Relaxed structures: Pnma Sb2S3(100) on R-3m Bi2GeTe4(0001)

2 cells of Sb2S3(100) on 5 of Bi2GeTe4(0001), with [010] along [10-10]; the film is strained by −2.3% and −3.5% in the plane and +3.0% along its normal. The learned potential PET-MAD placed the film on the substrate, for up to three pairs of terminations. DFT then relaxed up to 6 Å on each side of the interface, with the rest of the substrate held and the rest of the film rigid, and the same atoms of each slab alone.

The strained slab of Pnma Sb2S3(100) alone (48 S and 32 Sb atoms), relaxed in r2SCAN+rVV10:
80
Lattice="0 7.5043 0 -10.8315 -3.7521 0 0 0 35.84" pbc="T T F"
S -5.296 -1.831 6.583
S -5.296 1.922 6.582
Sb -6.936 0.047 7.354
S -2.411 0.045 7.385
Sb -6.936 3.799 7.353
S -2.413 3.796 7.384
S -8.734 -1.832 8.617
S -8.735 1.921 8.617
Sb -3.601 1.92 8.562
Sb -3.6 5.673 8.562
Sb -0.03 0.047 9.469
Sb -0.03 3.8 9.468
S -5.965 0.044 9.598
S -5.966 3.797 9.598
S -1.391 1.922 10.535
S -1.391 5.674 10.536
Sb -7.663 -1.833 10.839
Sb -7.663 1.919 10.838
S -9.442 0.044 11.543
S -9.441 3.796 11.543
S -4.029 1.93 12.545
S -4.029 5.682 12.545
Sb -2.299 0.074 13.229
Sb -2.299 3.826 13.229
S -6.753 0.048 13.495
S -6.753 3.8 13.495
S -0.563 1.934 14.444
S -0.563 5.687 14.444
Sb -5.48 -1.825 14.646
Sb -5.48 1.927 14.646
Sb -9.193 0.082 15.285
Sb -9.193 3.834 15.285
S -3.309 0.059 15.498
S -3.309 3.811 15.498
S -7.929 -1.791 16.444
S -7.929 1.961 16.444
Sb -1.564 1.923 16.721
Sb -1.564 5.675 16.721
S -10.661 -3.686 17.381
S -10.661 0.066 17.381
S -5.234 -1.805 18.443
S -5.234 1.948 18.443
Sb -6.966 0.053 19.117
Sb -6.966 3.805 19.117
S -2.503 0.071 19.389
S -2.503 3.823 19.389
S -8.709 -1.815 20.34
S -8.709 1.937 20.34
Sb -3.777 1.948 20.537
Sb -3.777 5.7 20.537
Sb -0.073 0.051 21.191
Sb -0.073 3.803 21.191
S -5.96 0.055 21.39
S -5.96 3.807 21.39
S -1.339 1.921 22.347
S -1.339 5.673 22.347
Sb -7.704 -1.808 22.612
Sb -7.704 1.944 22.612
S -9.435 0.056 23.285
S -9.435 3.808 23.285
S -4.038 1.92 24.297
S -4.038 5.672 24.297
Sb -2.263 0.046 25.01
Sb -2.263 3.798 25.01
S -6.81 0.042 25.324
S -6.81 3.794 25.324
S -0.577 1.918 26.222
S -0.577 5.67 26.222
Sb -5.431 -1.832 26.39
Sb -5.431 1.92 26.39
Sb -9.012 0.047 27.243
S -3.35 0.041 27.229
Sb -9.012 3.799 27.243
S -3.35 3.793 27.229
S -7.856 -1.831 28.448
S -7.856 1.921 28.448
Sb -1.527 1.923 28.484
Sb -1.527 5.675 28.484
S -10.727 -3.707 29.238
S -10.727 0.045 29.238
